Relaxed structures: P63/mmc Ta2AlC(0001) on P63/mmc MoS2(0001)

1 cell of Ta2AlC(0001) on 1 of MoS2(0001), with [2-1-10] along [11-20]; the film is strained by +3.5% and +3.5% in the plane and −2.8% along its normal. The learned potential PET-MAD placed the film on the substrate, for up to three pairs of terminations. DFT then relaxed up to 6 Å on each side of the interface, with the rest of the substrate held and the rest of the film rigid, and the same atoms of each slab alone.

The interface (2 Al, 2 C, 4 Mo, 8 S and 4 Ta atoms), relaxed in r2SCAN+rVV10:
20
Lattice="3.1748 0 0 -1.5874 2.7494 0 0 0 50.4" pbc="T T F"
S 1.586 0.918 7.535
Mo -0.002 1.833 9.09
S 1.585 0.918 10.646
S 0 1.833 13.696
Mo 1.587 0.916 15.251
S 0 1.833 16.807
S 1.587 0.916 19.897
Mo 0 1.833 21.453
S 1.587 0.916 23.008
S -0.009 1.837 25.992
Mo 1.58 0.919 27.538
S -0.009 1.836 29.133
Ta 0 1.833 31.617
C 1.58 0.92 32.763
Ta 3.162 0.007 33.981
Al -0.002 1.834 36.172
Ta 3.172 0 38.349
C 1.586 0.916 39.564
Ta -0.004 1.833 40.772
Al 1.589 2.744 42.945

The strained slab of P63/mmc Ta2AlC(0001) alone (2 Al, 2 C and 4 Ta atoms), relaxed in r2SCAN+rVV10:
8
Lattice="3.1748 0 0 -1.5874 2.7494 0 0 0 25.6" pbc="T T F"
Ta 0.001 1.829 7.142
C 1.575 0.92 8.275
Ta 3.152 0.009 9.502
Al -0.014 1.837 11.699
Ta 3.16 0.003 13.876
C 1.574 0.919 15.092
Ta -0.016 1.836 16.299
Al 1.577 2.747 18.472

The interface (2 Al, 2 C, 4 Mo, 8 S and 4 Ta atoms), relaxed in r2SCAN+rVV10:
20
Lattice="3.1748 0 0 -1.5874 2.7494 0 0 0 50.4" pbc="T T F"
S 1.586 0.918 7.644
Mo -0.002 1.833 9.199
S 1.585 0.918 10.755
S 0 1.833 13.805
Mo 1.587 0.916 15.361
S 0 1.833 16.916
S 1.587 0.916 20.006
Mo 0 1.833 21.562
S 1.587 0.916 23.117
S 0.004 1.839 26.097
Mo 1.591 0.923 27.653
S 0.006 1.839 29.245
Al 0.017 1.837 31.593
Ta 0.01 0.009 33.67
C 1.604 0.921 34.873
Ta 0.022 1.835 36.071
Al 0.014 0.006 38.244
Ta 0.019 1.84 40.422
C 1.608 0.923 41.592
Ta 0.019 0.006 42.816

The strained slab of P63/mmc Ta2AlC(0001) alone (2 Al, 2 C and 4 Ta atoms), relaxed in r2SCAN+rVV10:
8
Lattice="3.1748 0 0 -1.5874 2.7494 0 0 0 25.6" pbc="T T F"
Al 0.021 1.839 7.15
Ta 0.013 0.009 9.329
C 1.604 0.923 10.528
Ta 0.023 1.836 11.73
Al 0.012 0.006 13.9
Ta 0.017 1.84 16.078
C 1.605 0.924 17.249
Ta 0.016 0.006 18.472
